Relaxed surfaces of SiAsMn2Co4 (I41/amd)

Miller indices refer to the conventional cell with roughly a = 5.7 Å, c = 11.3 Å. A slab's termination, or an adsorbate's site, needn't be the most stable one. Unless it was free, the lattice is the bulk crystal's, which may come from another functional.

A (110) slab (6 As, 24 Co, 12 Mn and 6 Si atoms, net moment 68.6 μB), relaxed in r2SCAN:
48
Lattice="6.9262 0 0 -2.3056 6.5312 0 0 0 24.3014" pbc="T T F"
As 3.463 0 7.069
Mn 1.15 1.658 7.061
Mn 3.471 4.873 7.061
Co 5.714 0.879 7.193
Co 3.524 2.423 7.206
Co 1.096 4.108 7.206
Co -1.094 5.652 7.193
Si -1.153 3.266 7.296
As 0 0 9.088
Si 2.31 3.266 9.103
Co 2.315 0.825 9.159
Mn 4.595 1.638 9.189
Co 0.026 2.445 9.168
Co 4.595 4.086 9.168
Mn 0.026 4.893 9.189
Co 2.305 5.706 9.159
Si 3.463 0 11.138
As -1.153 3.266 11.149
Co 5.777 0.805 11.169
Mn 1.181 1.611 11.153
Co 3.455 2.448 11.152
Co 1.165 4.084 11.152
Mn 3.44 4.92 11.153
Co -1.157 5.726 11.169
Co 2.314 0.805 13.132
Mn 4.644 1.611 13.149
Co -0.008 2.448 13.149
Co 4.629 4.084 13.149
Mn -0.024 4.92 13.149
Co 2.306 5.726 13.132
Si 0 0 13.163
As 2.31 3.266 13.152
Co 5.778 0.825 15.142
Mn 1.132 1.638 15.113
Co 3.489 2.445 15.134
Co 1.132 4.086 15.134
Mn 3.489 4.893 15.113
Co -1.158 5.706 15.142
As 3.463 0 15.213
Si -1.153 3.266 15.198
Si 2.31 3.266 17.006
Co 2.251 0.879 17.108
Co 0.061 2.423 17.096
Co 4.559 4.108 17.096
Co 2.369 5.652 17.108
As 0 0 17.232
Mn 4.613 1.658 17.24
Mn 0.007 4.873 17.24

A (102) slab (12 As, 48 Co, 24 Mn and 12 Si atoms, net moment 136.5 μB), relaxed in r2SCAN:
96
Lattice="5.6571 0 0 0 15.9967 0 0 0 24.309" pbc="T T F"
Mn 0 2.013 7.01
Mn 0 13.983 7.038
Mn 0 6.008 7.081
Mn 0 9.984 7.112
As 2.829 9.972 7.109
As 2.829 14.012 7.067
Co 1.497 0.027 7.209
Co 4.16 0.027 7.209
Co 1.533 4.006 7.156
Co 4.125 4.006 7.156
Co 1.472 7.973 7.231
Co 4.185 7.973 7.231
Co 1.456 11.988 7.235
Co 4.202 11.988 7.235
Si 2.829 1.979 7.29
Si 2.829 6.029 7.302
As 0 3.999 9.078
Si 0 7.997 9.124
Si 0 11.995 9.11
As 0 15.992 9.084
Mn 2.829 0.012 9.208
Co 1.407 2.007 9.179
Co 4.25 2.007 9.179
Mn 2.829 3.983 9.18
Co 1.391 6.001 9.18
Co 4.266 6.001 9.18
Mn 2.829 7.985 9.192
Co 1.398 9.99 9.163
Co 4.259 9.99 9.163
Mn 2.829 12.011 9.197
Co 1.42 13.988 9.152
Co 4.237 13.988 9.152
Mn 0 9.976 11.137
As 2.829 9.995 11.147
Mn 0 13.979 11.112
Si 2.829 13.995 11.128
Co 1.416 -0.001 11.151
Co 4.241 -0.001 11.151
Mn 0 2.016 11.182
Si 2.829 1.997 11.151
Co 1.403 3.987 11.172
Co 4.254 3.987 11.172
Mn 0 6.01 11.197
As 2.829 5.995 11.163
Co 1.394 7.994 11.184
Co 4.263 7.994 11.184
Co 1.406 12.004 11.152
Co 4.251 12.004 11.152
Co 1.425 2.005 13.137
Co 4.232 2.005 13.137
Mn 2.829 3.976 13.127
Co 1.435 13.994 13.125
Co 4.222 13.994 13.125
As 0 15.993 13.146
Mn 2.829 15.978 13.112
Si 0 3.995 13.158
Co 1.413 5.992 13.158
Co 4.244 5.992 13.158
Si 0 7.993 13.181
Mn 2.829 8.009 13.197
Co 1.423 9.984 13.157
Co 4.234 9.984 13.157
As 0 11.993 13.162
Mn 2.829 12.012 13.172
Mn 0 2.008 15.129
Co 1.422 3.984 15.13
Co 4.236 3.984 15.13
Mn 0 5.98 15.101
Mn 0 9.978 15.112
Co 1.431 11.998 15.146
Co 4.226 11.998 15.146
Mn 0 14.004 15.117
Co 1.438 15.988 15.129
Co 4.219 15.988 15.129
As 2.829 1.993 15.231
As 2.829 5.997 15.225
Co 1.408 8 15.157
Co 4.249 8 15.157
Si 2.829 9.993 15.199
Si 2.829 13.991 15.185
Si 0 4.012 17.019
Si 0 15.959 17.007
Co 1.331 5.964 17.1
Co 4.326 5.964 17.1
Co 1.373 10.001 17.074
Co 4.284 10.001 17.074
Co 1.356 14.015 17.078
Co 4.301 14.015 17.078
Co 1.296 1.985 17.153
Co 4.361 1.985 17.153
As 0 7.976 17.242
As 0 12.017 17.2
Mn 2.829 12.005 17.197
Mn 2.829 15.98 17.228
Mn 2.829 3.979 17.299
Mn 2.829 8.005 17.271

A (101) slab (12 As, 48 Co, 24 Mn and 12 Si atoms, net moment 140.6 μB), relaxed in r2SCAN:
96
Lattice="5.6571 0 0 0 12.6446 0 0 0 29.4581" pbc="T T F"
Co 1.262 9.73 7.287
Co 4.395 9.73 7.287
Mn 2.829 1.304 7.739
Mn 0 7.582 7.736
As 2.829 7.671 7.686
As 0 1.199 7.802
Co 1.496 5.729 8.447
Co 4.161 5.729 8.447
Co 1.39 11.917 8.381
Co 4.267 11.917 8.381
Mn 0 3.802 8.816
Si 2.829 3.822 9.094
Mn 2.829 10.123 9.114
Si 0 10.111 9.199
Co 1.438 1.894 9.639
Co 4.22 1.894 9.639
Co 1.394 8.211 9.69
Co 4.263 8.211 9.69
Si 0 6.289 10.234
Mn 2.829 6.309 10.314
Mn 0 12.627 10.268
Si 2.829 12.627 10.285
Co 1.387 4.415 10.887
Co 4.27 4.415 10.887
Co 1.418 10.767 10.982
Co 4.239 10.767 10.982
As 0 2.522 11.546
Mn 2.829 2.506 11.533
Mn 0 8.819 11.576
As 2.829 8.84 11.588
Co 1.433 0.636 12.195
Co 4.224 0.636 12.195
Co 1.391 6.943 12.197
Co 4.266 6.943 12.197
As 2.829 5.044 12.799
Mn 0 5.063 12.822
As 0 11.396 12.862
Mn 2.829 11.413 12.879
Co 1.418 3.148 13.462
Co 4.239 3.148 13.462
Co 1.414 9.477 13.486
Co 4.243 9.477 13.486
Mn 0 1.288 14.109
Si 2.829 1.266 14.099
Si 0 7.579 14.089
Mn 2.829 7.596 14.097
Co 1.402 5.673 14.706
Co 4.255 5.673 14.706
Co 1.426 12.021 14.752
Co 4.231 12.021 14.752
Mn 2.829 3.762 15.349
Si 0 3.783 15.359
Mn 0 10.098 15.361
Si 2.829 10.115 15.369
Co 1.411 1.901 15.996
Co 4.246 1.901 15.996
Co 1.415 8.216 15.972
Co 4.243 8.216 15.972
Mn 0 6.281 16.579
As 2.829 6.297 16.596
Mn 2.829 12.631 16.636
As 0 0.005 16.659
Co 1.396 4.413 17.264
Co 4.261 4.413 17.264
Co 1.438 10.751 17.261
Co 4.219 10.751 17.261
Mn 0 2.543 17.925
As 2.829 2.527 17.912
As 0 8.854 17.87
Mn 2.829 8.875 17.882
Co 1.41 6.927 18.476
Co 4.247 6.927 18.476
Co 1.441 0.634 18.571
Co 4.216 0.634 18.571
Mn 0 11.385 19.145
Si 0 5.066 19.173
Mn 2.829 5.067 19.191
Si 2.829 11.405 19.224
Co 1.391 3.155 19.819
Co 4.266 3.155 19.819
Co 1.435 9.483 19.768
Co 4.222 9.483 19.768
Mn 0 7.57 20.344
Si 2.829 7.583 20.259
Si 0 1.227 20.364
Mn 2.829 1.247 20.642
Co 1.333 11.964 21.011
Co 4.324 11.964 21.011
Co 1.439 5.776 21.077
Co 4.219 5.776 21.077
Mn 0 3.745 21.719
As 2.829 3.85 21.656
Mn 2.829 10.112 21.722
As 0 10.022 21.772
Co 1.566 7.964 22.171
Co 4.091 7.964 22.171

A (103) slab (8 As, 32 Co, 16 Mn and 8 Si atoms, net moment 93.6 μB), relaxed in r2SCAN with the first 24 atoms held:
64
Lattice="5.6571 0 0 -2.8286 10.197 0 0 0 26.4355" pbc="T T F"
Co 1.414 2.73 11.069
Co 4.243 2.73 11.069
Mn 0 4.715 11.472
As 2.829 4.703 11.453
Co -1.4 6.664 11.845
Co 1.4 6.664 11.845
Mn 0 8.612 12.219
As 2.829 8.624 12.237
Co 1.414 0.401 12.621
Co 4.243 0.401 12.621
Si 0 2.349 13.022
Mn 2.829 2.337 13.003
Co 1.4 4.31 13.414
Co 4.258 4.31 13.414
Si 0 6.271 13.806
Mn 2.829 6.283 13.824
Co -1.414 8.219 14.206
Co 1.414 8.219 14.206
Mn 0 0.007 14.608
As 0 10.192 14.59
Co 1.4 1.956 14.982
Co 4.258 1.956 14.982
Mn 0 3.905 15.356
As 2.829 3.917 15.374
Co 1.561 3.472 7.215
Co 4.096 3.472 7.215
Mn 0 5.48 7.453
Si 2.829 5.435 7.674
Co -1.486 7.403 7.929
Co 1.486 7.403 7.929
Mn 0 9.41 8.25
As 2.829 9.431 8.31
Co 1.377 1.228 8.645
Co 4.28 1.228 8.645
Mn 2.829 3.108 9.142
As 0 3.151 9.074
Co -1.39 5.115 9.516
Co 1.39 5.115 9.516
Si 0 7.071 9.822
Mn 2.829 7.054 9.882
Co -1.388 9.023 10.258
Co 1.388 9.023 10.258
Si 2.829 0.795 10.608
Mn 0 0.798 10.659
Co -1.424 5.879 15.781
Co 1.424 5.879 15.781
Mn 0 7.827 16.115
Si 2.829 7.82 16.207
Co -1.435 9.789 16.54
Co 1.435 9.789 16.54
Mn 2.829 1.546 16.914
Si 0 1.531 16.954
Co 1.394 3.507 17.328
Co 4.263 3.507 17.328
As 0 5.48 17.742
Mn 2.829 5.482 17.923
Co -1.36 7.473 18.06
Co 1.36 7.473 18.06
Mn 2.829 9.37 18.536
As 0 9.407 18.571
Co 1.442 1.161 18.842
Co 4.215 1.161 18.842
Si 2.829 2.983 19.076
Mn 0 3.112 19.318
